Relaxed surfaces of Hg3BeTe4 (P-43m)

Miller indices refer to the conventional cell with roughly a = 6.3 Å. A slab's termination, or an adsorbate's site, needn't be the most stable one. Unless it was free, the lattice is the bulk crystal's, which may come from another functional.

A (100) slab (2 Be, 6 Hg and 8 Te atoms), relaxed in r2SCAN:
16
Lattice="6.334 0 0 0 6.334 0 0 0 26.928" pbc="T T F"
Hg 3.167 0 8.465
Te 5.213 1.626 8.772
Te 1.122 4.708 8.772
Hg 3.167 3.167 10.199
Be 0 0 10.336
Te 1.525 1.38 11.745
Te 4.809 4.954 11.745
Hg 0 3.167 13.272
Hg 3.167 0 13.656
Te 4.954 1.525 15.183
Te 1.38 4.809 15.183
Be 0 0 16.592
Hg 3.167 3.167 16.73
Te 1.626 1.122 18.156
Te 4.708 5.213 18.156
Hg 0 3.167 18.463

A (100) slab (2 Be, 6 Hg and 8 Te atoms), relaxed in r2SCAN with the first 8 atoms held:
16
Lattice="6.334 0 0 0 6.334 0 0 0 25.4918" pbc="T T F"
Hg 3.167 0 10.297
Hg 0 3.167 10.297
Te 4.898 1.436 12.028
Te 1.436 4.898 12.028
Be 0 0 13.464
Hg 3.167 3.167 13.464
Te 1.436 1.436 14.9
Te 4.898 4.898 14.9
Hg 3.167 3.167 5.16
Te 1.597 1.597 8.494
Te 4.737 4.737 8.494
Be 0 0 8.581
Hg 3.167 0 16.685
Hg 0 3.167 16.685
Te 5.347 0.987 18.398
Te 0.987 5.347 18.398

A (110) slab (3 Be, 9 Hg and 12 Te atoms), relaxed in r2SCAN with the first 8 atoms held:
24
Lattice="6.334 0 0 0 8.9577 0 0 0 25.6653" pbc="T T F"
Te 1.436 4.479 11.609
Hg 3.167 2.239 11.817
Hg 3.167 6.718 11.817
Te 1.436 0 12.025
Be 0 0 14.057
Te 4.898 2.031 14.057
Hg 0 4.479 14.057
Te 4.898 6.927 14.057
Te 1.581 0 7.003
Te 1.118 4.479 7.396
Hg 2.768 2.325 7.923
Hg 2.768 6.632 7.923
Hg 0.205 0 9.441
Te 4.951 2.412 9.611
Be 6.326 4.479 9.555
Te 4.951 6.546 9.611
Te 1.483 0 16.047
Hg 3.264 2.2 16.416
Te 1.511 4.479 16.443
Hg 3.264 6.757 16.416
Be 5.97 4.479 17.916
Hg 5.848 0 18.062
Te 4.831 2.512 18.749
Te 4.831 6.446 18.749

A (310) slab (6 Be, 18 Hg and 24 Te atoms), relaxed in r2SCAN with the first 25 atoms held:
48
Lattice="6.334 0 0 0 20.0299 0 0 0 29.2825" pbc="T T F"
Te 1.436 1.095 11.951
Hg 0 6.009 12.137
Be 0 16.024 12.137
Te 1.436 10.923 12.324
Te 4.898 17.841 13.046
Hg 3.167 3.004 13.139
Hg 3.167 13.019 13.139
Te 4.898 8.198 13.232
Te 1.436 15.116 13.954
Hg 0 0 14.14
Be 0 10.015 14.14
Te 1.436 4.914 14.327
Te 4.898 11.832 15.049
Hg 3.167 7.01 15.142
Hg 3.167 17.025 15.142
Te 4.898 2.189 15.235
Te 1.436 9.107 15.957
Be 0 4.006 16.143
Hg 0 14.021 16.143
Te 1.436 18.935 16.33
Hg 3.167 1.001 17.145
Te 4.898 5.823 17.052
Hg 3.167 11.016 17.145
Te 4.898 16.21 17.238
Te 1.436 3.098 17.96
Te 0.999 2.91 8.144
Hg 3.07 1.297 8.365
Te 5.102 19.88 9.187
Hg 2.664 4.668 9.66
Te 1.377 7.061 9.843
Be 6.247 1.845 10.124
Te 1.132 17.025 10.15
Hg 3.183 15.385 10.411
Te 4.889 3.754 11.02
Hg 3.087 18.923 11.099
Te 5.221 13.961 11.247
Hg 2.739 8.649 11.58
Hg 5.841 8.284 17.779
Be 6.28 18.035 18.151
Te 1.397 12.952 18.352
Hg 6.088 1.398 18.947
Hg 3.038 15.21 19.174
Te 4.498 19.403 19.266
Te 4.654 10.1 19.44
Be 5.779 12.178 19.536
Te 1.48 17.44 20.06
Hg 6.151 15.562 20.856
Te 4.546 13.499 21.129

A (331) slab (8 Be, 24 Hg and 32 Te atoms), relaxed in r2SCAN with the first 27 atoms held:
64
Lattice="8.9577 0 0 4.4788 19.5228 0 0 0 25.0317" pbc="T T F"
Te 2.448 3.74 10.307
Te 6.51 3.74 10.307
Te 4.479 13.167 10.442
Be 4.479 5.138 10.636
Hg 8.958 5.138 10.636
Hg 6.718 14.899 10.636
Hg 11.197 14.899 10.636
Te 8.958 19.427 11.489
Te 2.448 9.905 11.76
Te 6.51 9.905 11.76
Te 4.479 19.332 11.895
Hg 2.239 1.541 12.089
Hg 6.718 1.541 12.089
Be 4.479 11.303 12.089
Hg 8.958 11.303 12.089
Te 4.479 6.07 12.943
Te 6.51 16.07 13.213
Te 11.405 16.07 13.213
Te 8.958 5.974 13.348
Hg 2.239 7.706 13.542
Hg 6.718 7.706 13.542
Be 4.479 17.468 13.542
Hg 8.958 17.468 13.542
Te 4.479 12.235 14.396
Te 2.031 2.712 14.666
Te 6.927 2.712 14.666
Te 8.958 12.139 14.801
Te 8.958 0.927 7.106
Te 6.999 10.745 7.287
Te 10.916 10.745 7.287
Te 4.479 0.42 7.417
Hg 4.479 11.542 8.073
Hg 2.293 1.856 8.236
Hg 6.665 1.856 8.236
Be 8.958 11.661 8.321
Te 8.958 6.956 8.574
Te 6.96 16.91 8.739
Te 10.956 16.91 8.739
Te 4.479 6.81 8.88
Hg 4.479 18.214 8.947
Hg 2.258 8.494 9.056
Hg 6.7 8.494 9.056
Be 8.958 18.267 9.213
Te 8.958 13.24 10.126
Be 8.958 4.093 15.038
Hg 4.479 4.243 15.075
Hg 6.693 13.947 15.062
Hg 11.223 13.947 15.062
Hg 2.148 0.296 15.877
Hg 6.809 0.296 15.877
Hg 4.479 9.978 15.881
Be 8.958 10.057 15.862
Te 4.479 18.103 15.935
Te 6.958 8.853 16.395
Te 10.958 8.853 16.395
Te 8.958 18.371 16.453
Hg 2.157 6.235 17.311
Hg 6.801 6.235 17.311
Be 8.958 16.142 17.308
Te 8.958 4.562 17.434
Hg 4.479 15.691 17.544
Te 7.054 14.765 17.823
Te 10.862 14.765 17.823
Te 4.479 4.906 17.858
